Relaxed structures from a DFT study of one CO molecule in organosilicate glass (SiCOH) with CH2 as a quarter of its bridges (modelled as Si32C16O48H32)

They can include metastable forms, forms that only their symmetry keeps from distorting, and reference structures, such as a clean host or a free molecule. Many lattices were held, and may come from another functional. Learned potentials proposed many of the starting structures, and made any amorphous part.

A cell of the film with one added CO (17 C, 32 H, 49 O and 32 Si atoms), relaxed in r2SCAN+rVV10:
130
Lattice="11.7516 0.0653 0.281 0.067 12.158 -0.0849 0.2799 -0.0834 11.991" pbc="T T T"
Si 5.622 5.702 0.094
H 5.124 3.32 0.16
O 7.228 6.009 0.176
H 4.798 8.008 0.18
C 4.548 11.658 0.165
H 5.154 0.365 0.323
O 1.985 0.655 0.63
Si 2.793 6.608 0.554
C 4.565 7.09 0.734
Si 8.136 7.225 0.763
C 5.23 4.084 0.944
O 7.254 10.429 0.897
Si 1.69 2.186 1.06
O 0.155 10.884 1.131
O 1.712 7.681 1.159
O 2.663 5.246 1.464
H 6.082 3.779 1.566
O 9.432 6.655 1.553
Si 10.3 11.139 1.561
H 9.366 1.285 1.81
O 0.267 2.225 1.794
H 4.744 7.288 1.796
O 7.17 7.993 1.844
Si 4.222 11.027 1.878
O 2.884 2.712 2.023
Si 3.705 4.12 2.003
O 2.691 10.528 1.996
Si 6.742 9.526 2.147
O 5.154 9.735 2.267
O 9.774 9.85 2.438
Si 1.146 10.738 2.437
C 9.818 0.575 2.515
Si 1.143 7.797 2.681
O 4.486 0.011 3.07
Si 10.034 6.519 3.067
O 11.613 6.887 3.104
O 0.709 9.303 3.088
H 9.059 0.364 3.282
Si 11.318 1.402 3.282
O 4.147 4.437 3.542
O 9.847 4.963 3.519
C 0.762 0.022 3.626
O 7.457 9.909 3.557
O 2.366 7.397 3.663
Si 9.017 9.447 3.821
H 1.706 0.52 3.885
C 9.117 7.644 4.218
H 8.088 7.268 4.296
H 0.435 11.813 4.5
Si 4.613 0.487 4.607
H 0.41 2.795 4.589
O 4.183 2.055 4.659
C 11.106 2.58 4.707
H 4.977 6.723 4.693
Si 4.701 3.566 4.789
O 6.33 3.583 4.816
H 7.06 0.743 4.877
Si 10.141 4.14 4.897
O 9.578 10.34 5.057
Si 2.631 7.079 5.226
H 9.589 7.511 5.201
H 6.548 11.319 5.305
C 6.254 0.235 5.422
O 3.565 11.871 5.447
O 1.802 5.71 5.53
H 10.841 1.979 5.589
C 4.423 6.961 5.612
O 8.761 3.778 5.663
O 10.941 5.205 5.855
H 4.766 7.946 5.951
Si 7.23 3.811 6.187
O 4.245 4.224 6.2
O 2.014 8.237 6.204
H 7.191 6.279 6.432
Si 0.543 5.278 6.453
O 11.213 8.901 6.585
Si 10.16 10.132 6.556
Si 4.858 5.627 6.823
O 10.955 11.508 6.924
Si 3.187 0.262 7.034
O 2.061 1.426 6.955
O 0.914 3.813 7.013
C 6.715 5.436 6.95
Si 6.175 0.832 7.196
Si 0.718 8.273 7.181
H 7.959 9.35 7.313
C 6.961 2.49 7.479
O 4.583 0.856 7.617
Si 1.002 2.387 7.706
C 0.33 6.561 7.77
C 8.827 9.811 7.801
H 7.955 2.286 7.907
O 2.699 11.206 7.851
O 11.278 1.765 7.976
H 7.048 5.467 7.996
O 6.962 11.93 8.141
H 6.384 2.947 8.299
O 4.129 5.851 8.27
O 5.604 8.894 8.272
Si 10.901 0.246 8.368
O 1.018 9.267 8.436
H 11.08 6.577 8.495
H 9.229 9.053 8.489
H 1.048 6.326 8.567
Si 8.264 11.259 8.814
Si 1.603 10.706 8.945
O 9.418 0.189 9.012
O 0.347 11.753 9.005
O 1.422 2.585 9.241
C 5.279 8.779 9.354
O 3.743 3.703 9.802
Si 4.032 5.308 9.801
O 3.36 1.141 10.348
Si 2.657 2.602 10.261
H 2.568 7.204 10.282
O 7.906 10.788 10.331
O 5.501 5.504 10.488
H 8.338 7.981 10.495
H 3.128 9.771 10.547
C 2.386 10.582 10.595
H 1.75 5.686 10.656
C 2.709 6.214 10.743
H 9.963 8.168 11.153
H 1.627 10.261 11.322
Si 3.24 12.06 11.341
C 8.898 8.304 11.384
H 5.364 10.823 11.566
O 2.011 3 11.696
Si 8.577 10.119 11.652
O 9.941 10.912 12.057

A cell of the film with one added CO (17 C, 32 H, 49 O and 32 Si atoms), relaxed in r2SCAN+rVV10:
130
Lattice="11.7516 0.0653 0.281 0.067 12.158 -0.0849 0.2799 -0.0834 11.991" pbc="T T T"
H 5.156 3.315 0.15
O 7.243 6.013 0.155
H 4.81 8.006 0.155
C 4.559 11.668 0.174
H 5.148 0.386 0.348
Si 2.803 6.603 0.539
O 1.986 0.648 0.621
C 4.578 7.088 0.711
Si 8.144 7.227 0.755
C 5.255 4.082 0.932
O 7.261 10.429 0.908
Si 1.706 2.18 1.057
O 0.161 10.882 1.128
O 1.728 7.675 1.156
O 2.681 5.237 1.443
O 9.436 6.648 1.547
H 6.107 3.785 1.558
Si 10.307 11.149 1.561
H 9.396 1.304 1.791
O 0.293 2.232 1.806
H 4.76 7.294 1.771
O 7.175 7.987 1.838
Si 4.229 11.023 1.881
O 2.915 2.703 2.002
Si 3.727 4.116 1.986
O 2.697 10.532 1.999
Si 6.744 9.518 2.148
O 5.155 9.723 2.261
O 9.776 9.867 2.446
Si 1.149 10.734 2.436
C 9.831 0.591 2.505
Si 1.151 7.789 2.675
O 4.571 12.159 2.992
Si 10.039 6.517 3.061
O 11.62 6.88 3.09
O 0.717 9.294 3.082
H 9.061 0.391 3.263
Si 11.33 1.406 3.285
O 4.164 4.441 3.524
O 9.852 4.96 3.514
C 0.76 0.014 3.63
O 7.452 9.896 3.562
O 2.364 7.379 3.666
Si 9.018 9.45 3.823
H 1.705 0.503 3.905
C 9.129 7.646 4.213
H 8.101 7.268 4.296
H 0.42 11.801 4.497
Si 4.62 0.492 4.609
O 4.195 2.061 4.643
H 0.42 2.798 4.598
C 11.116 2.584 4.712
H 4.974 6.795 4.708
Si 4.714 3.572 4.773
O 6.343 3.585 4.805
H 7.064 0.745 4.899
Si 10.147 4.143 4.896
O 9.562 10.345 5.065
Si 2.617 7.086 5.237
H 9.605 7.513 5.194
H 6.547 11.325 5.33
C 6.253 0.241 5.44
O 3.56 11.887 5.443
H 10.846 1.983 5.592
O 1.803 5.712 5.557
C 4.41 6.99 5.631
O 8.769 3.777 5.665
O 10.942 5.216 5.85
H 4.73 7.971 6.006
Si 7.235 3.819 6.181
O 4.254 4.236 6.178
O 1.976 8.25 6.19
H 7.192 6.288 6.398
Si 0.531 5.29 6.468
O 11.174 8.905 6.611
Si 10.126 10.14 6.57
Si 4.861 5.636 6.812
O 2.043 1.451 6.933
C 6.72 5.45 6.928
O 10.927 11.51 6.943
Si 3.17 0.288 7.024
O 0.885 3.827 7.045
Si 6.159 0.853 7.209
Si 0.694 8.283 7.187
H 7.9 9.39 7.309
C 6.952 2.51 7.482
O 4.562 0.888 7.612
Si 0.986 2.391 7.711
C 0.31 6.574 7.78
C 8.777 9.829 7.803
O 2.671 11.237 7.839
H 7.942 2.305 7.919
O 11.263 1.766 7.99
H 7.058 5.494 7.972
O 6.934 11.959 8.171
H 6.372 2.978 8.294
O 4.135 5.844 8.261
Si 10.882 0.249 8.386
O 1.012 9.28 8.435
H 11.058 6.588 8.501
H 9.161 9.056 8.485
H 1.021 6.336 8.583
Si 8.236 11.277 8.831
Si 1.593 10.718 8.943
O 9.398 0.199 9.027
O 0.328 11.754 9.023
O 1.42 2.562 9.246
O 3.738 3.702 9.793
Si 4.037 5.306 9.79
Si 2.662 2.598 10.259
H 2.58 7.207 10.269
O 7.895 10.8 10.349
O 3.377 1.144 10.352
O 5.509 5.493 10.474
H 8.347 7.993 10.494
H 3.2 9.805 10.451
H 1.754 5.693 10.641
C 2.425 10.577 10.571
C 2.717 6.216 10.73
H 9.972 8.178 11.152
C 10.919 4.361 11.272
H 1.713 10.191 11.313
Si 3.255 12.059 11.338
C 8.907 8.313 11.384
H 5.395 10.853 11.571
O 2.011 2.996 11.693
O 10.359 3.477 11.713
Si 8.58 10.126 11.658
Si 5.918 5.614 12.066
O 9.944 10.92 12.059

A cell of the film with one added CO (17 C, 32 H, 49 O and 32 Si atoms), relaxed in r2SCAN+rVV10:
130
Lattice="11.7516 0.0653 0.281 0.067 12.158 -0.0849 0.2799 -0.0834 11.991" pbc="T T T"
H 5.142 3.312 0.145
H 4.803 8.002 0.15
O 7.236 6.001 0.155
C 4.553 11.663 0.168
H 5.142 0.382 0.341
Si 2.796 6.602 0.534
O 1.977 0.644 0.612
C 4.57 7.085 0.707
Si 8.139 7.218 0.746
C 5.242 4.078 0.927
O 7.258 10.422 0.9
Si 1.692 2.177 1.045
O 1.721 7.676 1.147
O 0.158 10.876 1.119
O 2.67 5.237 1.439
O 9.435 6.646 1.534
Si 10.303 11.141 1.549
H 6.093 3.78 1.553
H 9.401 1.296 1.765
O 0.281 2.228 1.797
H 4.751 7.292 1.766
O 7.171 7.98 1.831
Si 4.226 11.019 1.875
O 2.9 2.701 1.991
Si 3.714 4.113 1.98
O 2.693 10.529 1.995
Si 6.741 9.511 2.141
O 5.152 9.719 2.254
O 9.773 9.862 2.439
Si 1.144 10.731 2.429
C 9.824 0.585 2.487
Si 1.146 7.787 2.667
Si 10.036 6.513 3.048
O 4.568 12.155 2.984
O 11.617 6.876 3.08
O 0.711 9.292 3.076
H 9.044 0.389 3.236
Si 11.318 1.4 3.275
O 4.149 4.435 3.519
O 9.846 4.956 3.502
C 0.752 0.011 3.621
O 7.45 9.891 3.554
O 2.361 7.38 3.656
Si 9.015 9.445 3.816
H 1.696 0.503 3.894
C 9.128 7.641 4.203
H 8.099 7.263 4.287
H 0.414 11.798 4.489
Si 4.616 0.486 4.602
O 4.187 2.055 4.639
H 0.405 2.787 4.593
C 11.101 2.577 4.702
H 4.969 6.787 4.703
Si 4.703 3.567 4.769
O 6.332 3.582 4.801
H 7.06 0.744 4.892
Si 10.138 4.139 4.885
O 9.559 10.341 5.058
Si 2.612 7.084 5.227
H 9.605 7.506 5.183
H 6.545 11.322 5.321
C 6.25 0.238 5.432
O 3.559 11.877 5.435
O 1.796 5.71 5.542
H 10.826 1.975 5.581
C 4.403 6.984 5.625
O 8.759 3.78 5.654
O 10.935 5.211 5.839
H 4.726 7.965 5.999
Si 7.226 3.817 6.174
O 4.243 4.231 6.175
O 1.971 8.247 6.182
H 7.181 6.285 6.397
Si 0.526 5.285 6.454
O 11.169 8.902 6.605
Si 10.122 10.138 6.564
Si 4.851 5.631 6.807
O 2.036 1.44 6.913
C 6.71 5.446 6.925
O 10.923 11.508 6.939
Si 3.165 0.28 7.014
O 0.882 3.821 7.025
Si 6.153 0.849 7.201
Si 0.69 8.279 7.179
H 7.894 9.39 7.302
C 6.949 2.505 7.474
O 4.556 0.884 7.602
Si 0.985 2.386 7.694
C 0.308 6.568 7.769
C 8.772 9.827 7.797
O 2.666 11.232 7.832
H 7.944 2.294 7.9
O 11.26 1.764 7.985
H 7.047 5.487 7.969
O 6.928 11.956 8.165
H 6.38 2.971 8.294
O 4.124 5.839 8.256
Si 10.877 0.247 8.382
O 1.007 9.275 8.428
H 11.059 6.579 8.495
H 9.155 9.053 8.477
H 1.025 6.329 8.567
Si 8.231 11.275 8.825
Si 1.588 10.714 8.936
O 9.393 0.199 9.021
O 0.324 11.752 9.018
O 1.43 2.56 9.224
O 3.741 3.697 9.794
Si 4.032 5.302 9.786
Si 2.66 2.592 10.25
O 3.374 1.138 10.345
H 2.565 7.197 10.261
O 7.889 10.796 10.341
H 3.196 9.801 10.443
O 5.503 5.494 10.469
H 8.321 7.985 10.487
H 1.749 5.68 10.639
C 2.42 10.572 10.564
O 10.729 4.381 10.741
C 2.708 6.209 10.725
H 9.954 8.164 11.127
C 10.476 3.372 11.199
H 1.708 10.185 11.305
Si 3.249 12.054 11.332
C 8.892 8.303 11.37
Si 8.574 10.117 11.648
H 5.39 10.849 11.564
O 1.996 2.989 11.678
O 9.942 10.904 12.048
Si 5.909 5.61 12.063

A cell of the film with one added CO (17 C, 32 H, 49 O and 32 Si atoms), relaxed in r2SCAN+rVV10:
130
Lattice="11.7516 0.0653 0.281 0.067 12.158 -0.0849 0.2799 -0.0834 11.991" pbc="T T T"
H 5.151 3.294 0.164
O 7.236 5.994 0.165
H 4.804 7.986 0.163
C 4.551 11.648 0.185
H 5.141 0.365 0.357
O 1.978 0.629 0.633
Si 2.797 6.585 0.553
C 4.572 7.069 0.721
Si 8.138 7.207 0.765
C 5.245 4.062 0.946
O 7.254 10.408 0.919
Si 1.694 2.161 1.067
O 0.153 10.862 1.143
O 1.723 7.659 1.168
O 2.674 5.221 1.459
H 6.098 3.767 1.572
O 9.431 6.631 1.556
Si 10.299 11.127 1.577
H 9.374 1.276 1.82
O 0.279 2.207 1.814
H 4.755 7.277 1.78
O 7.168 7.966 1.849
Si 4.222 11.003 1.892
O 2.9 2.686 2.017
Si 3.717 4.096 1.999
O 2.69 10.512 2.01
Si 6.737 9.497 2.16
O 5.148 9.703 2.272
Si 1.143 10.715 2.449
C 9.821 0.565 2.527
O 9.769 9.841 2.458
Si 1.146 7.771 2.687
O 4.562 12.138 3.003
Si 10.034 6.497 3.07
O 11.614 6.862 3.099
O 0.711 9.276 3.096
H 9.059 0.358 3.291
Si 11.322 1.385 3.299
O 4.153 4.42 3.537
O 9.847 4.941 3.524
C 0.755 -0.005 3.643
O 7.445 9.874 3.574
O 2.359 7.361 3.678
Si 9.01 9.426 3.835
H 1.7 0.485 3.915
C 9.123 7.623 4.223
H 8.096 7.243 4.307
H 0.418 11.782 4.512
Si 4.612 0.47 4.62
H 0.415 2.782 4.606
O 4.187 2.039 4.657
C 11.11 2.566 4.723
H 4.968 6.77 4.721
Si 4.705 3.55 4.786
O 6.334 3.565 4.816
H 7.056 0.722 4.908
Si 10.141 4.124 4.906
O 9.555 10.322 5.077
Si 2.611 7.065 5.248
H 9.6 7.489 5.204
H 6.538 11.302 5.338
C 6.246 0.218 5.45
O 3.553 11.865 5.456
H 10.844 1.966 5.606
O 1.795 5.692 5.565
C 4.404 6.967 5.644
O 8.761 3.76 5.671
O 10.934 5.198 5.862
H 4.726 7.947 6.018
Si 7.227 3.797 6.19
O 4.245 4.213 6.193
O 1.971 8.229 6.203
H 7.185 6.264 6.419
Si 0.524 5.269 6.478
O 11.169 8.884 6.622
Si 10.12 10.118 6.581
Si 4.852 5.613 6.826
O 2.035 1.429 6.943
C 6.711 5.425 6.945
Si 3.163 0.267 7.036
O 10.921 11.49 6.952
O 0.88 3.806 7.051
Si 6.152 0.829 7.218
Si 0.689 8.262 7.199
H 7.896 9.368 7.325
C 6.959 2.479 7.485
O 4.556 0.869 7.622
Si 0.979 2.372 7.721
C 0.307 6.553 7.792
C 8.773 9.809 7.817
H 7.96 2.253 7.887
O 2.665 11.217 7.853
O 11.256 1.746 7.998
H 7.047 5.465 7.989
O 6.926 11.935 8.181
H 6.413 2.942 8.323
O 4.125 5.822 8.273
Si 10.875 0.229 8.394
O 1.006 9.26 8.446
H 11.057 6.564 8.516
H 9.159 9.039 8.5
H 1.025 6.315 8.588
Si 8.23 11.258 8.842
O 9.391 0.183 9.035
Si 1.586 10.699 8.954
O 0.32 11.734 9.032
O 1.415 2.545 9.254
O 3.732 3.68 9.805
Si 4.03 5.284 9.803
O 9.794 4.222 9.957
Si 2.653 2.577 10.27
H 2.566 7.181 10.28
O 3.367 1.122 10.361
O 7.891 10.782 10.36
C 9.067 3.525 10.485
O 5.503 5.472 10.485
H 8.344 7.974 10.504
H 3.19 9.785 10.465
C 2.415 10.558 10.584
H 1.751 5.663 10.659
C 2.709 6.193 10.744
H 9.968 8.161 11.164
H 1.703 10.172 11.325
C 8.902 8.294 11.395
Si 3.246 12.039 11.35
H 5.386 10.832 11.58
O 2.005 2.976 11.704
Si 8.574 10.107 11.67
Si 5.91 5.593 12.078
O 9.937 10.902 12.074

A cell of the film with one added CO (17 C, 32 H, 49 O and 32 Si atoms), relaxed in r2SCAN+rVV10:
130
Lattice="11.7516 0.0653 0.281 0.067 12.158 -0.0849 0.2799 -0.0834 11.991" pbc="T T T"
Si 5.624 5.75 0.103
H 5.128 3.368 0.172
O 7.23 6.058 0.186
H 4.802 8.056 0.184
C 4.548 11.714 0.179
H 5.148 0.425 0.341
O 1.982 0.704 0.643
Si 2.795 6.657 0.563
C 4.567 7.14 0.741
Si 8.135 7.274 0.774
O 7.254 10.48 0.917
C 5.232 4.132 0.955
Si 1.689 2.236 1.074
O 0.153 10.932 1.148
O 1.714 7.731 1.167
O 2.665 5.295 1.473
H 6.084 3.829 1.578
O 9.432 6.705 1.562
Si 10.298 11.187 1.582
H 9.363 1.334 1.831
O 0.268 2.274 1.811
H 4.746 7.339 1.802
O 7.168 8.041 1.856
Si 4.222 11.077 1.891
O 2.885 2.762 2.034
Si 3.707 4.169 2.014
O 2.691 10.58 2.008
Si 6.739 9.572 2.162
O 5.151 9.783 2.278
C 9.817 0.623 2.534
O 9.773 9.899 2.462
Si 1.146 10.786 2.452
Si 1.145 7.845 2.69
O 4.488 0.059 3.084
Si 10.036 6.566 3.075
O 11.615 6.937 3.111
O 0.713 9.35 3.103
H 9.061 0.413 3.303
Si 11.319 1.45 3.298
O 9.854 5.009 3.526
C 0.761 0.068 3.643
O 4.148 4.486 3.553
O 7.452 9.95 3.575
O 2.369 7.441 3.67
Si 9.012 9.488 3.84
H 1.705 0.565 3.905
C 9.116 7.685 4.229
H 8.087 7.306 4.302
H 0.431 11.858 4.516
Si 4.618 0.537 4.621
H 0.41 2.842 4.605
O 4.186 2.104 4.671
C 11.106 2.628 4.722
H 4.981 6.771 4.704
Si 4.703 3.615 4.8
O 6.332 3.634 4.828
H 7.063 0.802 4.886
Si 10.144 4.19 4.907
O 9.567 10.374 5.084
Si 2.634 7.124 5.233
H 9.585 7.548 5.213
H 6.56 11.374 5.312
C 6.262 0.289 5.432
O 1.808 5.754 5.536
O 3.574 11.919 5.463
H 10.839 2.029 5.605
C 4.425 7.01 5.622
O 8.763 3.834 5.674
O 10.946 5.255 5.865
H 4.765 7.995 5.961
Si 7.232 3.864 6.198
O 4.248 4.274 6.211
O 2.012 8.281 6.21
H 7.192 6.332 6.443
Si 0.55 5.32 6.46
O 11.209 8.934 6.607
Si 10.157 10.167 6.579
Si 4.859 5.677 6.834
O 10.956 11.542 6.942
O 2.075 1.468 6.982
O 0.919 3.85 7.009
C 6.716 5.489 6.962
Si 3.2 0.304 7.054
Si 6.186 0.882 7.207
Si 0.723 8.312 7.194
H 7.961 9.381 7.357
C 6.965 2.543 7.491
O 4.596 0.898 7.634
Si 1.008 2.431 7.717
C 0.347 6.598 7.783
C 8.831 9.851 7.834
H 7.959 2.346 7.922
O 2.714 11.243 7.865
O 11.286 1.802 7.981
H 7.049 5.518 8.008
O 6.98 11.982 8.15
H 6.383 2.999 8.307
O 4.13 5.898 8.281
O 5.448 9.067 8.27
Si 10.911 0.285 8.382
O 1.027 9.308 8.447
H 11.103 6.608 8.522
H 9.242 9.103 8.527
H 1.078 6.363 8.569
Si 8.272 11.309 8.835
O 9.433 0.232 9.034
Si 1.614 10.745 8.957
O 0.362 11.796 9.015
O 1.415 2.648 9.253
C 5.341 8.871 9.383
O 3.742 3.749 9.816
Si 4.033 5.355 9.812
Si 2.65 2.653 10.274
H 2.569 7.252 10.291
O 3.348 1.188 10.356
O 7.904 10.849 10.353
O 5.504 5.549 10.497
H 8.323 8.037 10.511
H 3.133 9.814 10.575
C 2.391 10.624 10.612
H 1.751 5.735 10.666
C 2.711 6.262 10.753
H 9.954 8.22 11.156
H 1.627 10.307 11.335
Si 3.171 -0.048 11.439
C 8.891 8.357 11.396
H 5.369 10.885 11.579
O 2.007 3.049 11.71
Si 8.574 10.171 11.67
O 9.94 10.959 12.078

A cell of the film with one added CO (17 C, 32 H, 49 O and 32 Si atoms), relaxed in r2SCAN+rVV10:
130
Lattice="11.7516 0.0653 0.281 0.067 12.158 -0.0849 0.2799 -0.0834 11.991" pbc="T T T"
H 5.099 3.263 0.147
H 4.751 7.953 0.14
O 7.184 5.959 0.151
C 4.511 11.61 0.159
H 5.102 0.327 0.329
Si 2.745 6.551 0.529
O 1.939 0.593 0.606
C 4.518 7.038 0.702
Si 8.091 7.173 0.745
C 5.194 4.03 0.928
O 7.212 10.375 0.896
Si 1.649 2.125 1.038
O 1.668 7.623 1.141
O 0.111 10.826 1.116
O 2.623 5.187 1.437
O 9.384 6.594 1.533
Si 10.256 11.089 1.55
H 6.046 3.733 1.554
H 9.326 1.236 1.79
O 0.231 2.168 1.779
H 4.699 7.25 1.761
O 7.122 7.934 1.829
Si 4.179 10.971 1.867
O 2.848 2.652 1.995
Si 3.664 4.063 1.981
O 2.647 10.476 1.984
Si 6.695 9.466 2.138
O 5.106 9.674 2.252
O 9.728 9.804 2.433
Si 1.1 10.68 2.423
C 9.776 0.527 2.498
Si 1.099 7.737 2.663
Si 9.988 6.461 3.046
O 4.515 12.11 2.974
O 11.568 6.828 3.079
O 0.668 9.243 3.072
H 9.015 0.319 3.263
Si 11.276 1.349 3.268
O 4.099 4.385 3.519
O 9.802 4.905 3.498
O 7.405 9.844 3.55
C 0.779 12.12 3.529
O 2.316 7.328 3.65
Si 8.969 9.391 3.811
H 1.656 0.455 3.883
C 9.077 7.587 4.2
H 8.048 7.21 4.283
H 0.377 11.751 4.484
Si 4.568 0.435 4.593
O 4.142 2.004 4.637
H 0.369 2.745 4.575
C 11.064 2.529 4.692
H 4.928 6.73 4.697
Si 4.656 3.516 4.767
O 6.285 3.534 4.792
H 7.014 0.684 4.881
Si 10.095 4.087 4.88
O 9.515 10.285 5.053
Si 2.57 7.029 5.22
H 9.553 7.453 5.181
H 6.493 11.264 5.308
C 6.202 0.18 5.421
O 3.511 11.824 5.427
O 1.752 5.656 5.534
H 10.799 1.927 5.574
O 8.715 3.724 5.644
C 4.362 6.929 5.618
O 10.892 5.158 5.835
H 4.684 7.911 5.99
Si 7.182 3.762 6.165
O 4.2 4.178 6.175
O 1.929 8.192 6.176
Si 0.484 5.23 6.448
H 7.145 6.229 6.407
O 11.126 8.844 6.6
Si 10.079 10.08 6.558
Si 4.81 5.578 6.805
O 1.992 1.387 6.911
C 6.669 5.387 6.927
O 10.88 11.451 6.929
Si 3.12 0.226 7.007
O 0.842 3.766 7.019
Si 6.108 0.79 7.19
Si 0.648 8.223 7.173
H 7.853 9.332 7.301
C 6.91 2.442 7.458
O 4.512 0.826 7.594
Si 0.939 2.332 7.691
C 0.269 6.512 7.764
C 8.73 9.772 7.793
O 2.621 11.177 7.824
H 7.91 2.224 7.865
O 11.216 1.708 7.973
H 7.006 5.419 7.972
O 6.885 11.9 8.154
H 6.355 2.906 8.289
O 4.083 5.792 8.253
Si 10.834 0.191 8.37
O 0.964 9.219 8.422
H 11.02 6.523 8.492
H 9.115 9.001 8.476
H 0.99 6.274 8.558
Si 8.188 11.222 8.818
Si 1.544 10.659 8.928
O 9.35 0.147 9.011
O 0.278 11.695 9.009
O 1.38 2.504 9.222
O 3.693 3.645 9.778
Si 3.986 5.249 9.78
Si 2.615 2.54 10.241
O 3.332 1.086 10.335
C 8.842 3.533 10.333
H 2.515 7.141 10.255
O 7.847 10.747 10.336
H 3.15 9.748 10.439
O 5.456 5.438 10.469
H 8.295 7.934 10.482
H 1.704 5.621 10.635
C 2.375 10.521 10.557
C 2.661 6.155 10.721
O 8.457 2.803 11.114
H 9.919 8.121 11.142
H 1.663 10.136 11.3
Si 3.207 12.003 11.323
C 8.853 8.257 11.371
Si 8.529 10.071 11.645
H 5.345 10.792 11.557
O 1.965 2.939 11.674
O 9.895 10.861 12.047
Si 5.858 5.562 12.063

A cell of the film (16 C, 32 H, 48 O and 32 Si atoms), relaxed in r2SCAN+rVV10:
128
Lattice="11.7516 0.0653 0.281 0.067 12.158 -0.0849 0.2799 -0.0834 11.991" pbc="T T T"
H 5.143 3.311 0.145
O 7.236 6.007 0.161
H 4.804 8.001 0.156
C 4.563 11.647 0.173
H 5.163 0.358 0.339
Si 2.798 6.597 0.54
O 1.992 0.638 0.616
C 4.571 7.083 0.713
Si 8.14 7.219 0.759
C 5.244 4.075 0.929
O 7.258 10.42 0.912
Si 1.702 2.17 1.049
O 0.161 10.876 1.131
O 1.72 7.669 1.153
O 2.675 5.232 1.446
H 6.096 3.774 1.553
O 9.433 6.643 1.55
Si 10.306 11.139 1.566
H 9.378 1.288 1.812
O 0.285 2.213 1.793
H 4.752 7.29 1.773
O 7.172 7.979 1.844
Si 4.231 11.014 1.883
O 2.902 2.698 2.006
Si 3.718 4.108 1.986
O 2.698 10.527 2.003
Si 6.742 9.51 2.153
O 5.153 9.714 2.269
O 9.776 9.854 2.448
Si 1.149 10.728 2.439
C 9.828 0.577 2.518
Si 1.147 7.782 2.674
O 4.578 12.154 2.988
Si 10.035 6.511 3.063
O 11.616 6.875 3.092
O 0.717 9.288 3.083
H 9.069 0.368 3.285
Si 11.331 1.398 3.284
O 4.159 4.432 3.523
O 9.846 4.956 3.521
C 0.761 0.008 3.632
O 7.453 9.891 3.565
O 2.363 7.371 3.662
Si 9.017 9.442 3.826
H 1.705 0.496 3.908
C 9.127 7.639 4.217
H 8.099 7.262 4.301
H 0.419 11.795 4.499
Si 4.624 0.483 4.607
O 4.196 2.052 4.646
H 0.427 2.803 4.582
C 11.122 2.582 4.707
H 4.969 6.791 4.707
Si 4.712 3.564 4.772
O 6.341 3.579 4.804
H 7.068 0.735 4.906
Si 10.145 4.135 4.899
O 9.563 10.339 5.065
Si 2.613 7.08 5.233
H 9.604 7.506 5.198
H 6.547 11.316 5.336
C 6.255 0.232 5.444
O 3.564 11.872 5.436
H 10.865 1.98 5.59
O 1.799 5.705 5.552
C 4.405 6.985 5.63
O 8.768 3.762 5.667
O 10.938 5.206 5.858
H 4.725 7.965 6.006
Si 7.232 3.812 6.179
O 4.252 4.23 6.177
O 1.967 8.245 6.183
H 7.19 6.282 6.393
Si 0.532 5.281 6.468
O 11.163 8.897 6.621
Si 10.119 10.135 6.573
Si 4.858 5.631 6.81
O 2.036 1.44 6.906
C 6.718 5.445 6.925
O 10.923 11.503 6.945
Si 3.164 0.279 7.013
O 0.89 3.821 7.048
Si 6.152 0.849 7.212
Si 0.691 8.277 7.187
H 7.882 9.405 7.298
C 6.943 2.506 7.482
O 4.553 0.883 7.606
Si 0.99 2.379 7.702
C 0.318 6.566 7.781
C 8.762 9.83 7.8
O 2.662 11.235 7.833
H 7.932 2.3 7.921
O 11.265 1.758 7.987
H 7.055 5.491 7.968
O 6.923 11.961 8.184
H 6.362 2.975 8.291
O 4.133 5.839 8.259
Si 10.878 0.244 8.387
O 1.013 9.272 8.434
H 11.07 6.579 8.512
H 9.134 9.048 8.477
H 1.042 6.333 8.574
Si 8.229 11.276 8.835
Si 1.59 10.714 8.94
O 9.394 0.197 9.027
O 0.322 11.745 9.025
O 1.442 2.533 9.233
O 3.744 3.695 9.789
Si 4.037 5.3 9.788
Si 2.674 2.584 10.254
H 2.569 7.194 10.268
O 3.4 1.136 10.355
H 3.207 9.803 10.434
O 7.895 10.796 10.353
O 5.507 5.492 10.475
H 8.344 7.987 10.497
H 1.755 5.675 10.643
C 2.43 10.572 10.564
C 2.713 6.206 10.73
H 9.969 8.173 11.156
H 1.724 10.179 11.309
Si 3.264 12.049 11.336
C 8.904 8.307 11.388
H 5.389 10.822 11.573
O 2.019 2.984 11.685
Si 8.578 10.12 11.662
Si 5.911 5.609 12.069
O 9.94 10.915 12.066
